Relaxed structures: Cmce CoGe2(111) on F-43m BeTe(100)

2 cells of CoGe2(111) on 6 of BeTe(100), with [01-1] along [01-1]; the film is strained by +4.6% and +1.1% in the plane and −1.8% along its normal. The learned potential PET-MAD placed the film on the substrate, for up to three pairs of terminations. DFT then relaxed up to 6 Å on each side of the interface, with the rest of the substrate held and the rest of the film rigid, and the same atoms of each slab alone.

The interface (42 Be, 32 Co, 64 Ge and 42 Te atoms), relaxed in r2SCAN+rVV10:
180
Lattice="0 7.983 0 -11.9745 -3.9915 0 0 0 46.08" pbc="T T F"
Te -5.982 -0.202 6.628
Te -9.977 0.2 6.631
Te -1.994 0.2 6.631
Te -9.974 3.789 6.628
Te -1.991 3.789 6.628
Te -5.985 4.192 6.631
Be -9.898 -1.996 6.874
Be -5.907 1.995 6.874
Be -1.915 5.987 6.874
Be -11.971 -3.981 8.093
Be -11.971 -0.008 8.096
Be -7.98 0.01 8.093
Be -3.988 -0.008 8.096
Be -7.98 3.984 8.096
Be -3.988 4.002 8.093
Te -7.998 -1.993 9.543
Te -4.006 1.998 9.543
Te -0.015 5.99 9.543
Te -11.96 -1.996 9.552
Te -7.968 1.995 9.552
Te -3.977 5.987 9.552
Be -9.979 -1.996 10.949
Be -5.987 -1.996 10.949
Be -9.979 1.996 10.949
Be -5.987 1.996 10.949
Be -1.996 1.996 10.949
Be -1.996 5.987 10.949
Te -9.979 0 12.36
Te -5.987 0 12.36
Te -1.996 0 12.36
Te -9.979 3.991 12.36
Te -5.987 3.991 12.36
Te -1.996 3.991 12.36
Be -7.983 0 13.771
Be -3.992 0 13.771
Be 0 0 13.771
Be -7.983 3.991 13.771
Be -3.992 3.991 13.771
Be 0 3.991 13.771
Te -7.983 -1.996 15.183
Te -7.983 1.996 15.183
Te -3.992 1.996 15.183
Te 0 1.996 15.183
Te -3.992 5.987 15.183
Te 0 5.987 15.183
Be -9.979 -1.996 16.594
Be -5.987 -1.996 16.594
Be -9.979 1.996 16.594
Be -5.987 1.996 16.594
Be -1.996 1.996 16.594
Be -1.996 5.987 16.594
Te -9.979 0 18.005
Te -5.987 0 18.005
Te -1.996 0 18.005
Te -9.979 3.991 18.005
Te -5.987 3.991 18.005
Te -1.996 3.991 18.005
Be -7.989 -0.009 19.404
Be -3.99 0.002 19.4
Be -0.008 0.003 19.432
Be -7.983 3.984 19.408
Be -3.984 4.002 19.402
Be -0.001 3.991 19.425
Te -8.001 -2.002 20.819
Te -7.992 1.98 20.807
Te -3.968 2.003 20.802
Te -3.98 5.999 20.819
Te -0.027 5.983 20.84
Te -11.963 -1.988 20.853
Be -9.99 2.036 22.226
Be -5.973 1.966 22.169
Be -6.002 5.945 22.181
Be -9.958 -2.119 22.284
Be -1.99 2.058 22.263
Be -2.01 6.02 22.301
Te -5.853 -0.022 23.542
Te -6.084 3.959 23.55
Te -10.005 -0.016 23.594
Te -1.907 0.089 23.676
Te -10.118 3.908 23.732
Te -2.316 4.027 23.677
Be -0.15 4.043 24.641
Be -8.123 3.297 24.871
Be -3.856 0.154 25.072
Ge -0.23 2.045 26.043
Ge -0.14 6.173 25.981
Ge -9.071 0.181 26.243
Ge -6.352 0.201 26.177
Co -1.63 4.149 26.247
Co -1.666 0.056 26.283
Ge -6.228 4.155 26.26
Ge -3.125 6.058 26.418
Co -7.614 -1.788 26.659
Co -7.597 2.18 26.671
Co -4.135 0.129 27.216
Ge -2.731 2.134 27.213
Co -10.172 -1.841 27.29
Co -10.141 2.096 27.297
Ge -8.794 4.157 27.328
Co -4.107 4.147 27.402
Ge -11.568 0.138 27.736
Ge -5.52 -1.805 27.835
Ge -5.441 2.132 27.798
Ge -11.511 4.099 27.757
Ge -2.151 -0.555 28.601
Ge -2.116 4.832 28.628
Ge -8.297 -1.144 28.768
Ge -8.306 1.388 28.769
Ge -10.902 -1.847 29.616
Ge -4.889 0.134 29.629
Ge -10.877 2.114 29.634
Ge -4.927 4.139 29.646
Ge -1.823 2.128 29.7
Ge -7.85 4.125 29.768
Co -0.312 0.14 30.042
Co -6.318 2.131 30.041
Co -6.324 -1.862 30.071
Co -0.326 4.123 30.06
Co -2.776 0.118 30.859
Co -8.757 2.132 30.949
Co -2.79 4.122 30.878
Co -8.767 -1.869 30.957
Ge -7.292 0.131 31.144
Ge -1.305 6.118 31.144
Ge -10.177 0.127 31.39
Ge -4.181 2.136 31.372
Ge -10.168 4.131 31.372
Ge -4.189 6.114 31.39
Ge -0.841 0.864 32.312
Ge -6.828 2.859 32.312
Ge -0.84 3.394 32.308
Ge -6.828 5.39 32.308
Ge -9.471 -1.871 33.249
Ge -3.476 0.135 33.23
Ge -9.464 2.131 33.23
Ge -3.484 4.116 33.249
Ge -6.359 0.133 33.475
Ge -0.371 6.12 33.475
Co -10.879 0.128 33.705
Co -4.893 2.106 33.697
Co -10.88 4.102 33.697
Co -4.892 6.116 33.705
Co -7.356 -1.882 34.54
Co -1.355 0.146 34.542
Co -7.343 2.142 34.542
Co -1.369 4.106 34.54
Ge -11.843 -1.872 34.806
Ge -5.856 4.116 34.806
Ge -8.732 0.141 34.953
Ge -2.753 2.11 34.996
Ge -8.74 4.106 34.996
Ge -2.744 6.128 34.953
Ge -5.489 -1.147 35.924
Ge -11.476 0.849 35.924
Ge -5.48 1.422 35.938
Ge -11.467 3.418 35.938
Ge -8.062 -1.863 36.865
Ge -2.072 0.121 36.895
Ge -8.06 2.117 36.895
Ge -2.074 4.124 36.865
Ge -10.933 -1.863 37.209
Co -9.516 0.149 37.183
Co -3.523 2.09 37.243
Co -9.511 4.086 37.243
Ge -4.946 4.125 37.209
Co -3.528 6.137 37.183
Co -5.977 -1.837 38.189
Ge -4.617 0.127 38.181
Co -0.006 0.119 38.205
Co -11.965 0.159 38.189
Ge -10.604 2.123 38.181
Co -5.994 2.115 38.205
Ge -7.478 0.105 38.729
Ge -1.427 2.167 38.709
Ge -7.414 4.163 38.709
Ge -1.49 6.092 38.729
Ge -10.018 -3.171 39.517
Ge -9.976 -0.489 39.508
Ge -4.031 2.816 39.517
Ge -3.989 5.498 39.508

The strained slab of Cmce CoGe2(111) alone (32 Co and 64 Ge atoms), relaxed in r2SCAN+rVV10:
96
Lattice="0 7.983 0 -11.9745 -3.9915 0 0 0 26.88" pbc="T T F"
Ge -6.275 0.138 6.765
Ge -0.327 2.151 6.769
Ge -6.314 4.147 6.769
Ge -0.288 6.125 6.765
Ge -9.097 0.147 6.963
Ge -3.11 6.134 6.963
Co -7.646 -1.8 7.206
Co -1.626 0.096 7.223
Co -7.613 2.091 7.223
Co -1.659 4.188 7.206
Ge -2.83 2.143 7.832
Ge -8.818 4.139 7.831
Co -10.167 -1.818 7.899
Co -4.158 0.109 7.903
Co -10.145 2.105 7.903
Co -4.18 4.169 7.899
Ge -5.57 -1.847 8.413
Ge -11.557 0.149 8.413
Ge -5.52 2.138 8.399
Ge -11.508 4.134 8.399
Ge -8.254 -1.146 9.358
Ge -2.254 -0.575 9.355
Ge -8.241 1.42 9.355
Ge -2.267 4.841 9.358
Ge -10.917 -1.844 10.226
Ge -4.905 0.138 10.24
Ge -10.892 2.134 10.24
Ge -4.929 4.143 10.226
Ge -1.867 2.138 10.381
Ge -7.855 4.134 10.381
Co -6.319 -1.847 10.707
Co -0.318 0.141 10.694
Co -6.305 2.136 10.694
Co -0.332 4.14 10.707
Co -2.788 0.137 11.549
Co -8.776 2.133 11.549
Co -8.788 -1.853 11.555
Co -2.801 4.134 11.555
Ge -7.309 0.141 11.778
Ge -1.321 6.128 11.778
Ge -10.193 0.136 12.024
Ge -4.197 2.145 12.006
Ge -10.184 4.141 12.006
Ge -4.206 6.124 12.024
Ge -0.857 0.873 12.946
Ge -6.844 2.869 12.946
Ge -0.857 3.404 12.942
Ge -6.844 5.4 12.942
Ge -9.488 -1.862 13.883
Ge -3.493 0.145 13.864
Ge -9.48 2.141 13.864
Ge -3.5 4.125 13.883
Ge -6.375 0.143 14.109
Ge -0.388 6.13 14.109
Co -10.895 0.138 14.339
Co -4.909 2.115 14.33
Co -10.896 4.111 14.33
Co -4.908 6.125 14.339
Co -7.372 -1.872 15.174
Co -1.372 0.155 15.176
Co -7.359 2.151 15.176
Co -1.385 4.115 15.174
Ge -11.86 -1.862 15.44
Ge -5.872 4.125 15.44
Ge -8.748 0.15 15.587
Ge -2.769 2.119 15.63
Ge -8.756 4.115 15.63
Ge -2.761 6.137 15.587
Ge -5.505 -1.137 16.558
Ge -11.492 0.859 16.558
Ge -5.496 1.432 16.572
Ge -11.483 3.428 16.572
Ge -8.078 -1.854 17.499
Ge -2.089 0.131 17.529
Ge -8.076 2.127 17.529
Ge -2.091 4.133 17.499
Ge -10.949 -1.853 17.843
Co -9.532 0.159 17.817
Ge -4.962 4.134 17.843
Co -3.545 6.146 17.817
Co -3.54 2.1 17.877
Co -9.527 4.096 17.877
Co -5.994 -1.828 18.823
Ge -4.633 0.137 18.815
Co -0.023 0.128 18.839
Ge -10.62 2.132 18.815
Co -6.01 2.124 18.839
Co -0.006 4.16 18.823
Ge -1.443 2.177 19.343
Ge -7.431 4.173 19.343
Ge -7.494 0.115 19.363
Ge -1.507 6.102 19.363
Ge -9.992 -0.48 20.142
Ge -4.005 5.507 20.142
Ge -10.034 -3.162 20.151
Ge -4.047 2.825 20.151

The interface (42 Be, 32 Co, 64 Ge and 42 Te atoms), relaxed in r2SCAN+rVV10:
180
Lattice="0 7.983 0 -11.9745 -3.9915 0 0 0 46.08" pbc="T T F"
Te -5.982 -0.202 6.519
Te -9.977 0.2 6.521
Te -1.994 0.2 6.521
Te -9.974 3.789 6.519
Te -1.991 3.789 6.519
Te -5.985 4.192 6.521
Be -9.898 -1.996 6.764
Be -5.907 1.995 6.764
Be -1.915 5.987 6.764
Be -11.971 -3.981 7.984
Be -11.971 -0.008 7.986
Be -7.98 0.01 7.984
Be -3.988 -0.008 7.986
Be -7.98 3.984 7.986
Be -3.988 4.002 7.984
Te -11.96 -1.996 9.442
Te -7.998 -1.993 9.433
Te -7.968 1.995 9.442
Te -4.006 1.998 9.433
Te -3.977 5.987 9.442
Te -0.015 5.99 9.433
Be -9.979 -1.996 10.839
Be -5.987 -1.996 10.839
Be -9.979 1.996 10.839
Be -5.987 1.996 10.839
Be -1.996 1.996 10.839
Be -1.996 5.987 10.839
Te -9.979 0 12.251
Te -5.987 0 12.251
Te -1.996 0 12.251
Te -9.979 3.991 12.251
Te -5.987 3.991 12.251
Te -1.996 3.991 12.251
Be -7.983 0 13.662
Be -3.992 0 13.662
Be 0 0 13.662
Be -7.983 3.991 13.662
Be -3.992 3.991 13.662
Be 0 3.991 13.662
Te -7.983 -1.996 15.073
Te -7.983 1.996 15.073
Te -3.992 1.996 15.073
Te 0 1.996 15.073
Te -3.992 5.987 15.073
Te 0 5.987 15.073
Be -9.979 -1.996 16.484
Be -5.987 -1.996 16.484
Be -9.979 1.996 16.484
Be -5.987 1.996 16.484
Be -1.996 1.996 16.484
Be -1.996 5.987 16.484
Te -9.979 0 17.895
Te -5.987 0 17.895
Te -1.996 0 17.895
Te -9.979 3.991 17.895
Te -5.987 3.991 17.895
Te -1.996 3.991 17.895
Be -7.97 0.012 19.303
Be -4.004 -0.009 19.305
Be -7.975 3.996 19.273
Be -3.991 3.993 19.312
Be -0.003 3.986 19.304
Be 0 7.971 19.292
Te -11.95 -2.018 20.702
Te -7.95 -2.012 20.689
Te -7.952 2.035 20.695
Te -3.98 1.984 20.714
Te -4.026 5.988 20.74
Te -0.033 5.988 20.705
Be -9.985 1.978 22.036
Be -9.928 -2.064 22.073
Be -1.959 1.923 22.099
Be -5.958 2.096 22.138
Be -2.035 5.995 22.141
Be -6.02 5.939 22.184
Te -9.857 -0.015 23.377
Te -2.086 3.911 23.44
Te -6.031 0.067 23.461
Te -9.938 3.954 23.488
Te -1.951 -0.03 23.611
Te -5.946 4.016 23.671
Be -11.897 0.063 24.546
Be -4.048 0.163 24.734
Be -7.96 3.601 25.007
Ge -7.952 1.216 25.253
Ge -0.459 6.164 25.476
Ge -4.205 2.156 26.018
Ge -4.133 6.119 25.991
Ge -10.277 4.428 26.237
Co -5.762 0.179 26.292
Ge -1.521 3.888 26.303
Co -5.602 4.21 26.348
Ge -7.077 -1.801 26.413
Co -11.663 -1.557 26.628
Ge -10.485 0.449 26.649
Co -8.16 0.177 27.337
Ge -0.883 0.359 27.266
Co -8.079 4.242 27.251
Co -2.098 6.025 27.25
Ge -6.544 2.232 27.438
Co -2.291 2.096 27.459
Co -11.357 2.656 27.464
Ge -3.621 0.084 27.799
Ge -9.504 -1.757 27.892
Ge -3.677 4.154 27.856
Ge -9.165 2.284 28.001
Ge -6.188 -0.51 28.695
Ge -6.2 4.904 28.71
Ge -0.291 2.834 28.822
Ge -0.494 5.279 28.874
Ge -8.851 0.139 29.739
Ge -2.934 2.146 29.735
Ge -8.808 4.221 29.724
Ge -2.901 6.148 29.696
Ge -11.675 4.062 29.796
Ge -5.781 2.163 29.878
Co -10.295 -1.87 30.14
Co -4.319 0.153 30.124
Co -10.281 2.145 30.091
Co -4.327 4.162 30.132
Co -6.75 0.154 31.006
Co -0.762 2.167 31.015
Co -6.749 4.163 31.015
Co -0.763 6.142 31.006
Ge -11.267 0.149 31.234
Ge -5.279 6.136 31.234
Ge -8.164 -1.851 31.48
Ge -2.168 0.158 31.462
Ge -8.155 2.154 31.462
Ge -2.176 4.136 31.48
Ge -10.802 -2.575 32.398
Ge -4.815 0.882 32.402
Ge -10.802 2.877 32.402
Ge -4.815 3.412 32.398
Ge -7.451 0.153 33.32
Ge -1.471 2.138 33.339
Ge -7.458 4.134 33.339
Ge -1.464 6.141 33.32
Ge -10.333 0.151 33.565
Ge -4.346 6.138 33.565
Co -8.866 -1.849 33.795
Co -2.88 0.128 33.786
Co -8.867 2.124 33.786
Co -2.879 4.138 33.795
Co -11.326 -1.851 34.621
Co -5.35 0.168 34.613
Co -11.337 2.164 34.613
Co -5.339 4.136 34.621
Ge -3.831 2.143 34.927
Ge -9.818 4.139 34.927
Ge -6.722 -1.842 35.027
Ge -0.735 4.145 35.027
Ge -0.74 0.149 35.106
Ge -6.727 2.145 35.106
Ge -3.43 -0.602 36.013
Ge -9.418 1.394 36.013
Ge -9.469 -1.117 36.064
Ge -3.482 4.87 36.064
Ge -6.151 0.113 36.934
Ge -0.164 6.1 36.934
Ge -0.115 2.184 36.953
Ge -6.102 4.18 36.953
Co -7.545 -1.864 37.24
Co -1.557 4.124 37.24
Ge -2.933 2.108 37.342
Ge -8.921 4.104 37.342
Co -1.466 0.182 37.378
Co -7.453 2.178 37.378
Co -4.081 0.103 38.12
Co -10.068 2.098 38.12
Co -9.99 -1.845 38.256
Co -4.002 4.142 38.256
Ge -5.32 2.139 38.596
Ge -11.307 4.135 38.596
Ge -11.436 0.139 38.733
Ge -8.418 0.5 38.73
Ge -5.449 6.127 38.733
Ge -2.431 6.488 38.73
Ge -7.961 -1.731 39.601
Ge -1.974 4.256 39.601

The strained slab of Cmce CoGe2(111) alone (32 Co and 64 Ge atoms), relaxed in r2SCAN+rVV10:
96
Lattice="0 7.983 0 -11.9745 -3.9915 0 0 0 28" pbc="T T F"
Ge -7.602 0.055 6.72
Ge -1.615 6.042 6.72
Ge -7.185 -2.198 7.671
Ge -10.213 0.135 7.683
Ge -1.198 3.789 7.671
Ge -4.225 6.123 7.683
Ge -4.261 2.117 7.828
Ge -10.248 4.112 7.828
Co -5.609 0.104 8.164
Co -11.596 2.1 8.164
Co -11.545 -1.844 8.263
Co -5.558 4.143 8.263
Co -2.155 2.08 9.006
Co -8.142 4.076 9.006
Co -8.053 0.112 9.086
Ge -0.709 0.149 9.066
Ge -6.696 2.145 9.066
Co -2.066 6.099 9.086
Ge -9.45 -1.838 9.454
Ge -3.493 0.077 9.457
Ge -9.481 2.073 9.457
Ge -3.463 4.149 9.454
Ge -6.16 -0.611 10.348
Ge -0.173 5.376 10.349
Ge -0.196 2.864 10.379
Ge -6.183 4.86 10.379
Ge -2.895 2.12 11.298
Ge -8.882 4.116 11.298
Ge -8.879 0.121 11.359
Ge -2.891 6.108 11.359
Ge -11.775 -3.858 11.463
Ge -5.788 2.129 11.463
Co -10.268 -1.882 11.768
Co -4.3 0.13 11.764
Co -10.287 2.126 11.764
Co -4.28 4.105 11.768
Co -6.744 0.14 12.603
Co -0.756 2.152 12.613
Co -6.744 4.148 12.613
Co -0.757 6.127 12.603
Ge -11.261 0.135 12.832
Ge -5.274 6.122 12.832
Ge -8.158 -1.865 13.078
Ge -2.162 0.144 13.06
Ge -8.149 2.139 13.06
Ge -2.171 4.122 13.078
Ge -10.796 -2.589 13.996
Ge -4.809 0.867 14
Ge -10.796 2.863 14
Ge -4.809 3.398 13.996
Ge -7.445 0.139 14.918
Ge -1.465 2.123 14.937
Ge -7.453 4.119 14.937
Ge -1.458 6.126 14.918
Ge -10.327 0.137 15.162
Ge -4.34 6.124 15.162
Co -8.86 -1.864 15.393
Co -2.874 0.114 15.384
Co -8.861 2.109 15.384
Co -2.873 4.123 15.393
Co -11.32 -1.866 16.219
Co -5.344 0.153 16.211
Co -11.331 2.149 16.211
Co -5.333 4.122 16.219
Ge -3.825 2.128 16.525
Ge -9.812 4.124 16.525
Ge -6.717 -1.857 16.625
Ge -0.729 4.131 16.625
Ge -0.734 0.135 16.704
Ge -6.722 2.13 16.704
Ge -3.425 -0.616 17.611
Ge -9.412 1.379 17.611
Ge -9.464 -1.131 17.662
Ge -3.476 4.856 17.662
Ge -6.146 0.098 18.532
Ge -0.158 6.086 18.532
Ge -0.11 2.169 18.551
Ge -6.097 4.165 18.551
Co -7.539 -1.878 18.838
Co -1.552 4.109 18.838
Ge -2.928 2.094 18.94
Ge -8.915 4.09 18.94
Co -1.46 0.167 18.976
Co -7.447 2.163 18.976
Co -4.075 0.088 19.718
Co -10.063 2.084 19.718
Co -9.984 -1.86 19.854
Co -3.997 4.128 19.854
Ge -5.314 2.124 20.193
Ge -11.301 4.12 20.193
Ge -11.43 0.125 20.331
Ge -8.412 0.486 20.327
Ge -5.443 6.112 20.331
Ge -2.425 6.473 20.327
Ge -7.955 -1.746 21.198
Ge -1.968 4.241 21.198

The interface (42 Be, 32 Co, 64 Ge and 42 Te atoms), relaxed in r2SCAN+rVV10:
180
Lattice="0 7.983 0 -11.9745 -3.9915 0 0 0 46.08" pbc="T T F"
Te -5.982 -0.202 6.623
Te -9.977 0.2 6.625
Te -1.994 0.2 6.625
Te -9.974 3.789 6.623
Te -1.991 3.789 6.623
Te -5.985 4.192 6.625
Be -9.898 -1.996 6.868
Be -5.907 1.995 6.868
Be -1.915 5.987 6.868
Be -11.971 -3.981 8.088
Be -11.971 -0.008 8.09
Be -7.98 0.01 8.088
Be -3.988 -0.008 8.09
Be -7.98 3.984 8.09
Be -3.988 4.002 8.088
Te -11.96 -1.996 9.546
Te -7.998 -1.993 9.537
Te -7.968 1.995 9.546
Te -4.006 1.998 9.537
Te -3.977 5.987 9.546
Te -0.015 5.99 9.537
Be -9.979 -1.996 10.944
Be -5.987 -1.996 10.944
Be -9.979 1.996 10.944
Be -5.987 1.996 10.944
Be -1.996 1.996 10.944
Be -1.996 5.987 10.944
Te -9.979 0 12.355
Te -5.987 0 12.355
Te -1.996 0 12.355
Te -9.979 3.991 12.355
Te -5.987 3.991 12.355
Te -1.996 3.991 12.355
Be -7.983 0 13.766
Be -3.992 0 13.766
Be 0 0 13.766
Be -7.983 3.991 13.766
Be -3.992 3.991 13.766
Be 0 3.991 13.766
Te -7.983 -1.996 15.177
Te -7.983 1.996 15.177
Te -3.992 1.996 15.177
Te 0 1.996 15.177
Te -3.992 5.987 15.177
Te 0 5.987 15.177
Be -9.979 -1.996 16.588
Be -5.987 -1.996 16.588
Be -9.979 1.996 16.588
Be -5.987 1.996 16.588
Be -1.996 1.996 16.588
Be -1.996 5.987 16.588
Te -9.979 0 18
Te -5.987 0 18
Te -1.996 0 18
Te -9.979 3.991 18
Te -5.987 3.991 18
Te -1.996 3.991 18
Be -11.967 -3.988 19.41
Be -7.988 0.018 19.428
Be -3.985 -0.022 19.387
Be -7.996 4.003 19.406
Be -3.982 3.978 19.385
Be 0.001 3.999 19.419
Te -7.994 -1.994 20.815
Te -11.953 2.01 20.842
Te -8.008 2.032 20.826
Te -3.981 1.971 20.786
Te -3.985 5.961 20.788
Te -11.933 -1.995 20.854
Be -2.001 1.928 22.165
Be -5.98 2.072 22.179
Be -5.987 5.926 22.19
Be -2.005 5.944 22.189
Be -9.918 -1.982 22.327
Be -9.974 2.108 22.31
Te -6.131 0.029 23.48
Te -1.791 3.901 23.549
Te -5.782 3.983 23.635
Te -2.107 -0.079 23.65
Te -9.862 0.114 23.765
Te -10.071 4.062 23.772
Be -4.227 -0.189 24.743
Be -7.892 4.226 24.668
Be -11.733 -0.153 25.211
Ge -7.824 0.652 25.947
Ge -7.813 -1.921 26.038
Ge -2.189 4.363 26.095
Ge -1.847 6.85 26.159
Ge -10.784 -2.366 26.933
Ge -4.795 -0.451 26.933
Ge -10.85 1.599 27.003
Ge -7.694 3.568 26.995
Ge -4.886 3.634 27.01
Co -0.249 3.614 27.31
Ge -1.555 1.575 27.436
Co -6.203 1.624 27.453
Co -0.128 7.59 27.518
Co -6.124 5.591 27.649
Co -8.712 1.534 28.106
Co -8.692 -2.429 28.215
Co -2.693 3.561 28.224
Co -2.629 -0.416 28.259
Ge -7.241 -0.415 28.481
Ge -1.163 5.564 28.582
Ge -10.083 -0.432 28.721
Ge -4.109 1.549 28.684
Ge -10.01 3.583 28.729
Ge -3.988 5.604 28.753
Ge -6.832 2.291 29.634
Ge -0.728 0.31 29.7
Ge -0.727 2.887 29.665
Ge -6.858 4.787 29.692
Ge -9.388 1.581 30.547
Ge -9.39 -2.422 30.606
Ge -3.408 -0.404 30.587
Ge -3.418 3.547 30.593
Ge -6.326 -0.424 30.827
Ge -0.284 5.57 30.882
Co -10.801 -0.418 31.034
Co -4.85 1.553 30.995
Co -10.797 3.565 31.04
Co -4.839 5.573 31.001
Co -7.265 -2.415 31.901
Co -1.277 -0.403 31.911
Co -7.265 1.593 31.911
Co -1.278 3.572 31.901
Ge -11.782 -2.421 32.13
Ge -5.795 3.566 32.13
Ge -8.67 -0.416 32.358
Ge -2.692 1.566 32.376
Ge -8.679 3.562 32.376
Ge -2.683 5.571 32.358
Ge -5.33 -1.688 33.298
Ge -11.317 0.307 33.298
Ge -5.33 0.843 33.294
Ge -11.317 2.838 33.294
Ge -7.966 -2.417 34.216
Ge -1.986 -0.432 34.235
Ge -7.974 1.564 34.235
Ge -1.979 3.571 34.216
Ge -10.848 -2.419 34.461
Ge -4.861 3.568 34.461
Co -9.382 -0.446 34.682
Co -3.394 1.568 34.691
Co -9.381 3.564 34.691
Co -3.395 5.541 34.682
Co -11.852 -0.42 35.522
Co -5.883 1.565 35.528
Co -11.871 3.561 35.528
Co -5.865 5.567 35.522
Ge -4.314 -0.429 35.858
Ge -10.301 1.567 35.858
Ge -7.247 -0.435 36.017
Ge -1.278 1.576 36.003
Ge -7.265 3.571 36.003
Ge -1.26 5.552 36.017
Ge -9.915 -1.138 36.89
Ge -3.95 2.279 36.892
Ge -9.938 4.274 36.892
Ge -3.928 4.85 36.89
Ge -0.621 3.557 37.833
Ge -6.608 5.553 37.833
Ge -6.661 1.568 37.862
Ge -0.674 7.555 37.862
Co -7.979 -0.469 38.31
Ge -3.401 -0.426 38.346
Ge -9.388 1.569 38.346
Co -2.017 1.602 38.313
Co -8.004 3.598 38.313
Co -1.991 5.519 38.31
Co -10.524 -0.473 39.026
Co -4.583 1.615 39.021
Co -10.57 3.611 39.021
Co -4.537 5.514 39.026
Ge -9.094 -2.43 39.26
Ge -3.106 3.558 39.26
Ge -11.892 -2.406 39.524
Ge -5.845 -0.447 39.51
Ge -11.832 1.549 39.51
Ge -5.905 3.581 39.524

The strained slab of Cmce CoGe2(111) alone (32 Co and 64 Ge atoms), relaxed in r2SCAN+rVV10:
96
Lattice="0 7.983 0 -11.9745 -3.9915 0 0 0 26.88" pbc="T T F"
Ge -8.149 -1.92 6.648
Ge -2.162 4.068 6.648
Ge -7.833 0.692 6.774
Ge -1.846 6.68 6.773
Ge -10.642 -2.37 7.484
Ge -4.655 3.617 7.484
Ge -4.807 -0.452 7.671
Ge -10.795 1.544 7.671
Ge -1.55 1.576 8.027
Co -0.189 3.538 8.004
Ge -7.537 3.571 8.027
Co -6.176 5.534 8.004
Co -6.1 1.598 8.064
Co -0.113 7.585 8.064
Co -2.677 -0.399 8.803
Co -8.664 1.596 8.803
Co -8.578 -2.42 9.024
Co -2.591 3.568 9.024
Ge -7.193 -0.45 9.104
Ge -1.205 5.538 9.104
Ge -10.034 -0.464 9.368
Ge -4.043 1.624 9.374
Ge -10.03 3.62 9.374
Ge -4.047 5.524 9.368
Ge -0.703 0.262 10.297
Ge -6.69 2.257 10.296
Ge -0.668 2.84 10.295
Ge -6.655 4.836 10.295
Ge -3.358 -0.406 11.197
Ge -9.346 1.589 11.197
Ge -9.365 -2.431 11.293
Ge -3.377 3.556 11.292
Ge -6.233 -0.414 11.464
Ge -0.246 5.573 11.464
Co -10.781 -0.42 11.658
Co -4.782 1.568 11.687
Co -10.769 3.564 11.687
Co -4.793 5.567 11.658
Co -1.24 -0.406 12.543
Co -7.227 1.59 12.543
Co -1.241 3.569 12.534
Co -7.228 5.565 12.534
Ge -11.744 -2.424 12.762
Ge -5.757 3.564 12.762
Ge -8.633 -0.419 12.991
Ge -2.654 1.564 13.008
Ge -8.642 3.559 13.008
Ge -2.646 5.568 12.991
Ge -5.293 -1.691 13.93
Ge -11.28 0.305 13.93
Ge -5.293 0.84 13.927
Ge -11.28 2.836 13.927
Ge -7.929 -2.419 14.849
Ge -1.941 3.568 14.849
Ge -1.949 -0.435 14.867
Ge -7.936 1.561 14.867
Ge -10.811 -2.422 15.093
Ge -4.824 3.566 15.093
Co -9.345 -0.449 15.315
Co -3.357 1.565 15.323
Co -9.344 3.561 15.323
Co -3.357 5.539 15.315
Co -11.815 -0.423 16.155
Co -5.846 1.562 16.161
Co -11.833 3.558 16.161
Co -5.827 5.564 16.155
Ge -4.277 -0.432 16.491
Ge -10.264 1.564 16.491
Ge -7.21 -0.438 16.649
Ge -1.241 1.573 16.635
Ge -7.228 3.569 16.635
Ge -1.222 5.549 16.649
Ge -9.878 -1.14 17.522
Ge -3.913 2.276 17.524
Ge -9.9 4.272 17.524
Ge -3.89 4.847 17.522
Ge -6.624 1.565 18.494
Ge -0.584 3.555 18.465
Ge -6.571 5.55 18.465
Ge -0.637 7.552 18.494
Co -7.941 -0.471 18.943
Co -1.98 1.599 18.945
Co -7.967 3.595 18.945
Co -1.954 5.516 18.943
Ge -3.363 -0.429 18.979
Ge -9.351 1.567 18.979
Co -10.487 -0.476 19.659
Co -4.545 1.612 19.653
Co -10.533 3.608 19.653
Co -4.5 5.511 19.659
Ge -9.056 -2.432 19.893
Ge -3.069 3.555 19.893
Ge -5.807 -0.449 20.143
Ge -11.795 1.546 20.143
Ge -11.855 -2.409 20.156
Ge -5.867 3.578 20.156
